Relaxed structures: Pmc21 InGaN2(100) [wurtzite (11-20)] on F-43m AlP(110)

2 cells of InGaN2(100) on 3 of AlP(110), with [001] along [001]; the film is strained by +0.3% and −0.9% in the plane and +0.4% along its normal. The learned potential PET-MAD placed the film on the substrate, for up to three pairs of terminations. DFT then relaxed up to 6 Å on each side of the interface, with the rest of the substrate held and the rest of the film rigid, and the same atoms of each slab alone.

The interface (30 Al, 28 Ga, 28 In, 56 N and 30 P atoms), relaxed in r2SCAN+rVV10:
172
Lattice="0 5.4636 0 -11.59 0 0 0 0 56" pbc="T T F"
P -7.732 1.223 7.367
P -3.868 1.223 7.367
P -0.005 1.223 7.367
Al -9.663 2.326 7.975
Al -5.799 2.326 7.975
Al -1.936 2.326 7.975
Al -7.728 0.003 9.389
Al -3.864 0.003 9.389
Al -0.001 0.003 9.389
P -9.66 4.099 9.484
P -5.797 4.099 9.484
P -1.934 4.099 9.484
P -7.727 1.342 11.383
P -3.863 1.342 11.383
P 0 1.342 11.383
Al -9.657 2.717 11.421
Al -5.794 2.717 11.421
Al -1.93 2.717 11.421
Al -7.727 0 13.329
Al -3.863 0 13.329
Al 0 0 13.329
P -9.658 4.098 13.329
P -5.795 4.098 13.329
P -1.932 4.098 13.329
P -7.727 1.366 15.261
P -3.863 1.366 15.261
P 0 1.366 15.261
Al -9.658 2.732 15.261
Al -5.795 2.732 15.261
Al -1.932 2.732 15.261
Al -7.727 0 17.192
Al -3.863 0 17.192
Al 0 0 17.192
P -9.658 4.098 17.192
P -5.795 4.098 17.192
P -1.932 4.098 17.192
P -7.727 1.366 19.124
P -3.863 1.366 19.124
P 0 1.366 19.124
Al -9.658 2.732 19.124
Al -5.795 2.732 19.124
Al -1.932 2.732 19.124
P -9.645 4.118 20.997
P -1.949 4.119 21.028
Al -7.699 0 21.071
Al -3.877 0.023 21.09
Al -0.006 0.019 21.087
P -5.781 4.101 21.09
Al -9.711 2.549 22.755
Al -1.861 2.607 22.828
P -7.643 1.391 23.023
P -0.007 1.224 23.073
P -3.897 1.4 23.071
Al -5.786 2.85 23.083
P -9.587 4.066 24.483
P -2.038 3.923 24.762
Al -8.057 0.184 25.005
Al -3.602 0.129 25.054
P -5.794 4.28 25.238
Al -11.536 4.301 25.686
N -8.304 1.024 26.61
In -11.53 1.178 26.596
In -5.818 1.079 26.668
In -3.259 2.973 26.73
In -8.968 3.056 26.68
N -5.489 3.287 26.673
N -3.559 0.838 26.793
N -11.131 3.205 27.112
N -8.121 3.932 28.444
Ga -2.586 0.323 28.48
Ga -8.175 0.406 28.489
N -2.425 3.864 28.475
N -0.886 1.181 28.57
Ga -6.378 3.174 28.593
N -6.439 1.238 28.657
Ga -0.647 3.109 28.677
In -11.28 0.397 30.128
N -9.178 0.95 30.112
In -9.222 3.133 30.126
In -5.409 0.374 30.234
N -3.376 0.926 30.196
In -3.427 3.077 30.182
N -5.484 3.698 30.217
N -11.291 3.702 30.254
Ga -8.286 0.372 31.854
Ga -2.491 0.372 31.854
N -6.516 1.165 31.853
N -0.721 1.165 31.853
Ga -6.417 3.112 31.854
Ga -0.622 3.112 31.854
N -8.19 3.894 31.855
N -2.395 3.894 31.855
In -11.258 0.382 33.53
In -5.463 0.382 33.53
N -9.178 0.935 33.531
N -3.384 0.935 33.531
In -9.244 3.104 33.533
In -3.449 3.104 33.533
N -11.324 3.673 33.531
N -5.529 3.673 33.531
Ga -8.286 0.372 35.208
Ga -2.491 0.372 35.208
N -6.516 1.165 35.207
N -0.721 1.165 35.207
Ga -6.417 3.112 35.208
Ga -0.622 3.112 35.208
N -8.19 3.894 35.209
N -2.395 3.894 35.209
In -11.258 0.382 36.885
In -5.463 0.382 36.885
N -9.178 0.935 36.885
N -3.384 0.935 36.885
In -9.244 3.104 36.887
In -3.449 3.104 36.887
N -11.324 3.673 36.886
N -5.529 3.673 36.886
Ga -8.286 0.372 38.562
Ga -2.491 0.372 38.562
N -6.516 1.165 38.562
N -0.721 1.165 38.562
Ga -6.417 3.112 38.562
Ga -0.622 3.112 38.562
N -8.19 3.894 38.564
N -2.395 3.894 38.564
In -11.258 0.382 40.239
In -5.463 0.382 40.239
N -9.178 0.935 40.239
N -3.384 0.935 40.239
In -9.244 3.104 40.241
In -3.449 3.104 40.241
N -11.324 3.673 40.24
N -5.529 3.673 40.24
Ga -8.286 0.372 41.917
Ga -2.491 0.372 41.917
N -6.516 1.165 41.916
N -0.721 1.165 41.916
Ga -6.417 3.112 41.917
Ga -0.622 3.112 41.917
N -8.19 3.894 41.918
N -2.395 3.894 41.918
In -11.258 0.382 43.593
In -5.463 0.382 43.593
N -9.178 0.935 43.593
N -3.384 0.935 43.593
In -9.244 3.104 43.596
In -3.449 3.104 43.596
N -11.324 3.673 43.594
N -5.529 3.673 43.594
Ga -8.271 0.369 45.235
Ga -2.476 0.369 45.235
Ga -6.436 3.103 45.235
Ga -0.641 3.103 45.235
N -6.498 1.156 45.286
N -0.703 1.156 45.286
N -8.209 3.886 45.286
N -2.414 3.886 45.286
N -9.168 0.964 46.91
N -3.373 0.964 46.91
N -11.334 3.694 46.91
N -5.539 3.694 46.91
In -11.22 0.399 47.015
In -5.425 0.399 47.015
In -9.281 3.132 47.017
In -3.486 3.132 47.017
Ga -8.059 0.292 48.339
Ga -2.263 0.292 48.339
Ga -6.647 3.024 48.34
Ga -0.852 3.024 48.34
N -6.494 1.222 48.662
N -0.699 1.222 48.662
N -8.213 3.955 48.666
N -2.418 3.955 48.666

The strained slab of Pmc21 InGaN2(100) [wurtzite (11-20)] alone (28 Ga, 28 In and 56 N atoms), relaxed in r2SCAN+rVV10:
112
Lattice="0 5.4636 0 -11.59 0 0 0 0 35.84" pbc="T T F"
N -9.163 0.942 7.027
N -3.368 0.942 7.027
N -11.306 3.674 7.027
N -5.511 3.674 7.027
In -11.14 0.272 7.102
In -5.346 0.272 7.101
In -9.328 3.003 7.102
In -3.533 3.004 7.102
Ga -8.282 0.382 8.649
Ga -2.487 0.382 8.649
N -6.513 1.169 8.633
N -0.718 1.169 8.633
Ga -6.392 3.114 8.649
Ga -0.597 3.114 8.649
N -8.161 3.901 8.633
N -2.366 3.901 8.633
In -11.246 0.379 10.339
In -5.451 0.379 10.339
In -9.223 3.108 10.339
In -3.428 3.108 10.339
N -9.161 0.936 10.356
N -3.366 0.936 10.356
N -11.308 3.67 10.356
N -5.513 3.67 10.356
Ga -8.271 0.37 12.013
Ga -2.476 0.37 12.013
N -6.501 1.163 12.013
N -0.706 1.163 12.013
Ga -6.402 3.11 12.013
Ga -0.607 3.11 12.013
N -8.175 3.892 12.014
N -2.38 3.892 12.014
In -11.244 0.38 13.69
In -5.449 0.38 13.69
N -9.164 0.933 13.69
N -3.369 0.933 13.69
In -9.229 3.102 13.692
In -3.434 3.102 13.692
N -11.31 3.671 13.691
N -5.515 3.671 13.691
Ga -8.271 0.37 15.367
Ga -2.476 0.37 15.367
N -6.501 1.163 15.367
N -0.706 1.163 15.367
Ga -6.402 3.11 15.368
Ga -0.607 3.11 15.368
N -8.175 3.892 15.369
N -2.38 3.892 15.369
In -11.244 0.38 17.044
In -5.449 0.38 17.044
N -9.164 0.933 17.044
N -3.369 0.933 17.044
In -9.229 3.102 17.046
In -3.434 3.102 17.046
N -11.31 3.671 17.045
N -5.515 3.671 17.045
Ga -8.271 0.37 18.722
Ga -2.476 0.37 18.722
N -6.501 1.163 18.721
N -0.706 1.163 18.721
Ga -6.402 3.11 18.722
Ga -0.607 3.11 18.722
N -8.175 3.892 18.723
N -2.38 3.892 18.723
In -11.244 0.38 20.398
In -5.449 0.38 20.398
N -9.164 0.933 20.398
N -3.369 0.933 20.398
In -9.229 3.102 20.401
In -3.434 3.102 20.401
N -11.31 3.671 20.399
N -5.515 3.671 20.399
Ga -8.271 0.37 22.076
Ga -2.476 0.37 22.076
N -6.501 1.163 22.076
N -0.706 1.163 22.076
Ga -6.402 3.11 22.076
Ga -0.607 3.11 22.076
N -8.175 3.892 22.077
N -2.38 3.892 22.077
In -11.244 0.38 23.752
In -5.449 0.38 23.752
N -9.164 0.933 23.753
N -3.369 0.933 23.753
In -9.229 3.102 23.755
In -3.434 3.102 23.755
N -11.31 3.671 23.754
N -5.515 3.671 23.754
Ga -8.256 0.367 25.394
Ga -2.461 0.367 25.394
N -6.483 1.154 25.446
N -0.688 1.154 25.446
Ga -6.421 3.101 25.394
Ga -0.626 3.101 25.394
N -8.195 3.885 25.445
N -2.4 3.885 25.445
N -9.153 0.962 27.07
N -3.358 0.962 27.07
N -11.319 3.692 27.07
N -5.524 3.692 27.07
In -11.205 0.397 27.175
In -5.41 0.397 27.175
In -9.267 3.13 27.176
In -3.472 3.13 27.176
Ga -8.044 0.29 28.499
Ga -2.249 0.29 28.499
Ga -6.632 3.022 28.5
Ga -0.837 3.022 28.5
N -6.479 1.22 28.822
N -0.684 1.22 28.822
N -8.199 3.953 28.825
N -2.404 3.953 28.825

The interface (30 Al, 28 Ga, 28 In, 56 N and 30 P atoms), relaxed in r2SCAN+rVV10:
172
Lattice="0 5.4636 0 -11.59 0 0 0 0 56" pbc="T T F"
P -7.732 1.223 7.469
P -3.868 1.223 7.469
P -0.005 1.223 7.469
Al -9.663 2.326 8.076
Al -5.799 2.326 8.076
Al -1.936 2.326 8.076
Al -7.728 0.003 9.491
Al -3.864 0.003 9.491
Al -0.001 0.003 9.491
P -9.66 4.099 9.586
P -5.797 4.099 9.586
P -1.934 4.099 9.586
P -7.727 1.342 11.484
P -3.863 1.342 11.484
P 0 1.342 11.484
Al -9.657 2.717 11.523
Al -5.794 2.717 11.523
Al -1.93 2.717 11.523
Al -7.727 0 13.431
Al -3.863 0 13.431
Al 0 0 13.431
P -9.658 4.098 13.431
P -5.795 4.098 13.431
P -1.932 4.098 13.431
P -7.727 1.366 15.363
P -3.863 1.366 15.363
P 0 1.366 15.363
Al -9.658 2.732 15.363
Al -5.795 2.732 15.363
Al -1.932 2.732 15.363
Al -7.727 0 17.294
Al -3.863 0 17.294
Al 0 0 17.294
P -9.658 4.098 17.294
P -5.795 4.098 17.294
P -1.932 4.098 17.294
P -7.727 1.366 19.226
P -3.863 1.366 19.226
P 0 1.366 19.226
Al -9.658 2.732 19.226
Al -5.795 2.732 19.226
Al -1.932 2.732 19.226
P -9.717 4.113 21.147
P -1.915 4.102 21.137
Al -7.745 5.424 21.115
Al -0.018 0.057 21.228
P -5.806 4.105 21.151
Al -3.881 5.446 21.176
P -7.733 1.464 22.905
Al -2.004 2.621 22.974
Al -9.686 2.686 23.023
P -3.956 1.382 23.08
Al -5.817 2.808 23.126
P -0.018 1.263 23.349
P -2.341 4.178 24.654
Al -7.763 0.306 24.877
P -9.361 4.045 24.939
P -5.774 4.387 24.919
Al -0.056 4.612 25.005
Al -3.648 0.595 25.305
N -7.678 1.258 26.538
N -6.229 4.072 26.637
N -2.231 1.359 26.661
Ga -7.981 3.176 26.699
Ga -5.777 0.707 26.839
Ga -2.159 3.317 26.785
N -0.378 4.254 26.861
Ga -0.597 0.62 27.231
In -8.803 0.522 28.25
In -5.146 3.325 28.35
In -10.832 3.36 28.4
N -8.756 3.816 28.419
N -3.061 3.877 28.449
In -3.209 0.584 28.473
N -10.919 1.197 28.492
N -5.22 1.188 28.648
N -7.918 1.308 30.057
N -2.035 1.346 30.095
Ga -7.935 3.258 30.111
Ga -2.143 3.297 30.105
N -6.176 4.061 30.09
N -0.363 4.084 30.09
Ga -6.142 0.541 30.182
Ga -0.269 0.559 30.161
In -8.905 0.548 31.786
In -3.11 0.548 31.786
N -10.985 1.117 31.785
N -5.19 1.117 31.785
In -10.919 3.29 31.784
In -5.124 3.29 31.784
N -8.839 3.842 31.785
N -3.045 3.842 31.785
Ga -6.078 0.557 33.462
Ga -0.283 0.557 33.462
N -7.851 1.338 33.463
N -2.056 1.338 33.463
Ga -7.947 3.28 33.462
Ga -2.152 3.28 33.462
N -6.177 4.074 33.461
N -0.382 4.074 33.461
In -8.905 0.548 35.141
In -3.11 0.548 35.141
N -10.985 1.117 35.139
N -5.19 1.117 35.139
In -10.919 3.29 35.138
In -5.124 3.29 35.138
N -8.839 3.842 35.139
N -3.045 3.842 35.139
Ga -6.078 0.557 36.816
Ga -0.283 0.557 36.816
N -7.851 1.338 36.818
N -2.056 1.338 36.818
Ga -7.947 3.28 36.816
Ga -2.152 3.28 36.816
N -6.177 4.074 36.816
N -0.382 4.074 36.816
In -8.905 0.548 38.495
In -3.11 0.548 38.495
N -10.985 1.117 38.494
N -5.19 1.117 38.494
In -10.919 3.29 38.493
In -5.124 3.29 38.493
N -8.839 3.842 38.493
N -3.045 3.842 38.493
Ga -6.078 0.557 40.171
Ga -0.283 0.557 40.171
N -7.851 1.338 40.172
N -2.056 1.338 40.172
Ga -7.947 3.28 40.171
Ga -2.152 3.28 40.171
N -6.177 4.074 40.17
N -0.382 4.074 40.17
In -8.905 0.548 41.849
In -3.11 0.548 41.849
N -10.985 1.117 41.848
N -5.19 1.117 41.848
In -10.919 3.29 41.847
In -5.124 3.29 41.847
N -8.839 3.842 41.847
N -3.045 3.842 41.847
Ga -6.078 0.557 43.525
Ga -0.283 0.557 43.525
N -7.851 1.338 43.526
N -2.056 1.338 43.526
Ga -7.947 3.28 43.525
Ga -2.152 3.28 43.525
N -6.177 4.074 43.524
N -0.382 4.074 43.524
In -8.9 0.552 45.194
In -3.105 0.552 45.194
N -10.985 1.113 45.191
N -5.19 1.113 45.191
In -10.918 3.287 45.189
In -5.123 3.287 45.189
N -8.834 3.843 45.19
N -3.039 3.843 45.19
Ga -6.07 0.561 46.894
Ga -0.275 0.561 46.894
N -7.84 1.347 46.903
N -2.045 1.347 46.903
Ga -7.952 3.293 46.892
Ga -2.157 3.293 46.892
N -6.183 4.079 46.901
N -0.388 4.079 46.901
In -9.022 0.445 48.419
In -3.227 0.445 48.419
In -10.795 3.175 48.413
In -5 3.175 48.413
N -10.994 1.123 48.525
N -5.199 1.123 48.525
N -8.825 3.857 48.518
N -3.03 3.857 48.518

The strained slab of Pmc21 InGaN2(100) [wurtzite (11-20)] alone (28 Ga, 28 In and 56 N atoms), relaxed in r2SCAN+rVV10:
112
Lattice="0 5.4636 0 -11.59 0 0 0 0 35.84" pbc="T T F"
N -8.045 1.281 7.019
N -2.25 1.281 7.019
N -6.331 4.013 7.018
N -0.536 4.013 7.018
Ga -6.482 0.35 7.344
Ga -0.687 0.35 7.344
Ga -7.895 3.082 7.344
Ga -2.099 3.082 7.344
In -9.116 0.466 8.664
In -3.321 0.466 8.664
In -11.055 3.198 8.663
In -5.259 3.198 8.663
N -11.166 1.037 8.774
N -5.371 1.037 8.774
N -9.005 3.768 8.774
N -3.21 3.768 8.774
Ga -6.273 0.444 10.443
Ga -0.478 0.444 10.444
N -8.045 1.227 10.396
N -2.25 1.227 10.396
Ga -8.103 3.174 10.442
Ga -2.308 3.174 10.442
N -6.332 3.961 10.393
N -0.537 3.961 10.393
In -9.077 0.448 12.086
In -3.282 0.448 12.086
N -11.158 1.016 12.085
N -5.363 1.016 12.085
In -11.092 3.189 12.084
In -5.297 3.189 12.084
N -9.012 3.742 12.085
N -3.217 3.742 12.085
Ga -6.25 0.456 13.762
Ga -0.455 0.456 13.762
N -8.023 1.237 13.763
N -2.228 1.237 13.763
Ga -8.119 3.18 13.762
Ga -2.324 3.18 13.762
N -6.349 3.973 13.761
N -0.554 3.973 13.761
In -9.077 0.448 15.441
In -3.282 0.448 15.441
N -11.158 1.016 15.44
N -5.363 1.016 15.44
In -11.092 3.189 15.438
In -5.297 3.189 15.438
N -9.012 3.742 15.439
N -3.217 3.742 15.439
Ga -6.25 0.456 17.116
Ga -0.455 0.456 17.116
N -8.023 1.237 17.118
N -2.228 1.237 17.118
Ga -8.119 3.18 17.116
Ga -2.324 3.18 17.116
N -6.349 3.973 17.116
N -0.554 3.973 17.116
In -9.077 0.448 18.795
In -3.282 0.448 18.795
N -11.158 1.016 18.794
N -5.363 1.016 18.794
In -11.092 3.189 18.793
In -5.297 3.189 18.793
N -9.012 3.742 18.793
N -3.217 3.742 18.793
Ga -6.25 0.456 20.471
Ga -0.455 0.456 20.471
N -8.023 1.237 20.472
N -2.228 1.237 20.472
Ga -8.119 3.18 20.471
Ga -2.324 3.18 20.471
N -6.349 3.973 20.47
N -0.554 3.973 20.47
In -9.077 0.448 22.149
In -3.282 0.448 22.149
N -11.158 1.016 22.148
N -5.363 1.016 22.148
In -11.092 3.189 22.147
In -5.297 3.189 22.147
N -9.012 3.742 22.147
N -3.217 3.742 22.147
Ga -6.25 0.456 23.825
Ga -0.455 0.456 23.825
N -8.023 1.237 23.826
N -2.228 1.237 23.826
Ga -8.119 3.18 23.825
Ga -2.324 3.18 23.825
N -6.349 3.973 23.824
N -0.554 3.973 23.824
In -9.073 0.452 25.494
In -3.278 0.452 25.494
N -11.158 1.012 25.491
N -5.363 1.012 25.491
In -11.091 3.186 25.489
In -5.296 3.186 25.489
N -9.006 3.743 25.489
N -3.211 3.743 25.489
Ga -6.243 0.461 27.194
Ga -0.448 0.461 27.194
N -8.013 1.246 27.203
N -2.218 1.246 27.203
Ga -8.124 3.192 27.192
Ga -2.329 3.192 27.192
N -6.355 3.978 27.201
N -0.56 3.978 27.201
In -9.195 0.344 28.719
In -3.4 0.344 28.719
In -10.967 3.075 28.713
In -5.172 3.075 28.713
N -11.167 1.023 28.825
N -5.372 1.023 28.825
N -8.997 3.756 28.818
N -3.202 3.756 28.818
